Relaxed point defects in ZnAl6Se4As4 (I-42m)

Each is one defect in a periodic cell, named by the atoms that it adds and removes. Nearby atoms may have rearranged, and its site needn't be the most stable one. Unless it was free, the lattice is the bulk crystal's, which may come from another functional.

Be in place of one Al atom (Al23As16BeSe16Zn4, charge -1), relaxed in r2SCAN+rVV10:
60
Lattice="0 11.1568 0 11.1568 0 0 2.7892 2.7892 -11.195" pbc="T T T"
Zn 2.793 2.791 -11.189
Zn 8.364 2.794 -11.183
Zn 2.8 8.36 -11.185
Se 4.257 4.256 -9.864
Se 9.85 4.25 -9.857
Se 6.908 6.908 -9.864
Se 12.486 6.888 -9.855
Se 4.253 9.848 -9.857
Se 9.828 9.826 -9.869
Se 6.889 12.485 -9.853
Se 12.484 12.482 -9.863
Al 8.372 5.574 -8.456
Al 5.571 8.372 -8.454
Al 11.163 8.366 -8.455
Al 8.366 11.164 -8.455
Al 5.534 2.772 -8.415
Al 11.2 2.811 -8.416
Al 2.77 5.537 -8.417
Al 2.81 11.2 -8.417
As 6.963 4.192 -7.033
As 4.192 6.96 -7.032
As 9.78 6.957 -7.029
As 6.955 9.782 -7.028
As 12.544 9.777 -7.032
As 9.777 12.543 -7.033
As 12.639 4.099 -6.945
As 4.097 12.638 -6.946
Be 2.787 2.793 -5.604
Al 8.368 2.79 -5.609
Al 5.543 5.542 -5.568
Al 11.197 5.539 -5.616
Al 2.788 8.37 -5.61
Al 8.366 8.37 -5.609
Al 5.538 11.199 -5.614
Al 11.194 11.195 -5.565
As 1.491 1.488 -4.261
As 4.094 4.09 -4.262
As 6.974 1.4 -4.166
As 9.768 4.176 -4.168
As 1.403 6.97 -4.168
As 6.971 6.968 -4.169
As 4.178 9.765 -4.168
As 9.767 9.764 -4.169
Al 5.536 2.815 -2.785
Al 11.204 2.766 -2.783
Al 2.815 5.534 -2.786
Al 2.765 11.201 -2.783
Al 8.373 5.573 -2.746
Al 5.576 8.374 -2.745
Al 11.164 8.367 -2.743
Al 8.366 11.16 -2.742
Se 4.121 1.461 -1.331
Se 9.715 1.466 -1.348
Se 1.467 4.119 -1.334
Se 7.029 4.109 -1.35
Se 4.112 7.026 -1.349
Se 9.699 7.036 -1.322
Se 1.469 9.713 -1.348
Se 7.04 9.696 -1.321
Zn 5.579 5.576 -0.014

Be in place of one Al atom (Al23As16BeSe16Zn4, charge +1), relaxed in r2SCAN+rVV10:
60
Lattice="0 11.1568 0 11.1568 0 0 2.7892 2.7892 -11.195" pbc="T T T"
Se 9.845 4.268 -9.869
Se 6.9 6.892 -9.869
Se 4.233 9.814 -9.878
Se 9.84 9.814 -9.867
Se 6.899 12.502 -9.865
Se 12.504 12.501 -9.871
Se 4.136 4.288 -9.746
Se 12.6 6.87 -9.748
Al 5.55 2.821 -8.471
Al 11.21 2.839 -8.473
Be 2.785 5.582 -8.503
Al 8.368 5.58 -8.462
Al 5.525 8.321 -8.479
Al 11.181 8.34 -8.472
Al 2.79 11.158 -8.465
Al 8.368 11.158 -8.489
As 12.65 4.277 -7.082
As 4.089 6.888 -7.082
As 6.965 4.193 -7.028
As 9.772 6.965 -7.026
As 6.955 9.745 -7.045
As 12.547 9.768 -7.026
As 4.189 12.545 -7.024
As 9.781 12.569 -7.043
Al 2.787 2.819 -5.624
Al 8.365 2.795 -5.608
Al 5.537 5.584 -5.617
Al 11.197 5.576 -5.613
Al 2.79 8.346 -5.621
Al 8.365 8.363 -5.608
Al 5.579 11.149 -5.596
Al 11.158 11.164 -5.597
As 1.401 1.411 -4.171
As 6.981 1.392 -4.162
As 9.773 4.183 -4.18
As 6.96 6.975 -4.174
As 4.181 9.747 -4.167
As 9.757 9.761 -4.163
As 4.186 4.175 -4.144
As 1.399 6.982 -4.144
Al 8.367 5.577 -2.75
Al 5.586 2.787 -2.723
Al 11.157 2.796 -2.735
Al 2.785 5.574 -2.723
Al 5.578 8.368 -2.726
Al 11.156 8.377 -2.723
Al 2.789 11.159 -2.744
Al 8.37 11.157 -2.728
Se 4.108 1.464 -1.315
Se 9.685 1.481 -1.317
Se 1.47 4.097 -1.309
Se 7.068 4.107 -1.316
Se 4.106 7.049 -1.307
Se 9.681 7.042 -1.319
Se 1.473 9.701 -1.314
Se 7.055 9.685 -1.312
Zn 0.029 0.043 -0.027
Zn 11.123 5.543 -0.03
Zn 5.581 5.574 -0.035
Zn 5.587 11.162 -0.028

Be in place of one Al atom (Al23As16BeSe16Zn4, atomic moments summing to 0.6 μB), relaxed in r2SCAN+rVV10:
60
Lattice="0 11.1568 0 11.1568 0 0 2.7892 2.7892 -11.195" pbc="T T T"
Zn 2.822 2.837 -11.187
Se 9.837 4.26 -9.869
Se 6.903 6.894 -9.868
Se 4.242 9.819 -9.873
Se 9.841 9.816 -9.863
Se 6.895 12.497 -9.861
Se 12.498 12.497 -9.87
Se 4.149 4.303 -9.754
Se 12.59 6.863 -9.758
Al 5.544 2.828 -8.468
Al 11.206 2.835 -8.457
Be 2.785 5.584 -8.468
Al 8.368 5.579 -8.455
Al 5.53 8.325 -8.46
Al 11.188 8.334 -8.469
Al 2.79 11.158 -8.459
Al 8.368 11.158 -8.475
As 12.642 4.275 -7.095
As 4.096 6.887 -7.096
As 6.963 4.194 -7.028
As 9.773 6.964 -7.028
As 6.956 9.751 -7.043
As 12.547 9.766 -7.03
As 4.189 12.548 -7.029
As 9.782 12.563 -7.042
Al 2.779 2.822 -5.632
Al 8.366 2.794 -5.61
Al 5.539 5.594 -5.619
Al 11.196 5.567 -5.617
Al 2.799 8.34 -5.631
Al 8.367 8.364 -5.609
Al 5.577 11.154 -5.595
Al 11.159 11.159 -5.594
As 1.401 1.412 -4.176
As 6.981 1.394 -4.164
As 4.183 4.179 -4.157
As 9.773 4.182 -4.181
As 1.4 6.98 -4.155
As 6.963 6.975 -4.175
As 4.179 9.746 -4.173
As 9.757 9.758 -4.163
Al 8.368 5.577 -2.753
Al 2.788 11.159 -2.75
Al 5.58 2.79 -2.735
Al 11.156 2.793 -2.737
Al 2.786 5.576 -2.732
Al 5.578 8.369 -2.734
Al 11.159 8.371 -2.729
Al 8.371 11.159 -2.732
Se 4.111 1.462 -1.323
Se 9.69 1.474 -1.32
Se 1.468 4.104 -1.319
Se 7.058 4.111 -1.325
Se 4.113 7.045 -1.314
Se 9.689 7.035 -1.324
Se 1.466 9.709 -1.321
Se 7.049 9.688 -1.319
Zn 11.129 5.541 0.001
Zn 5.582 5.574 -0.013
Zn 5.58 11.157 -0.011
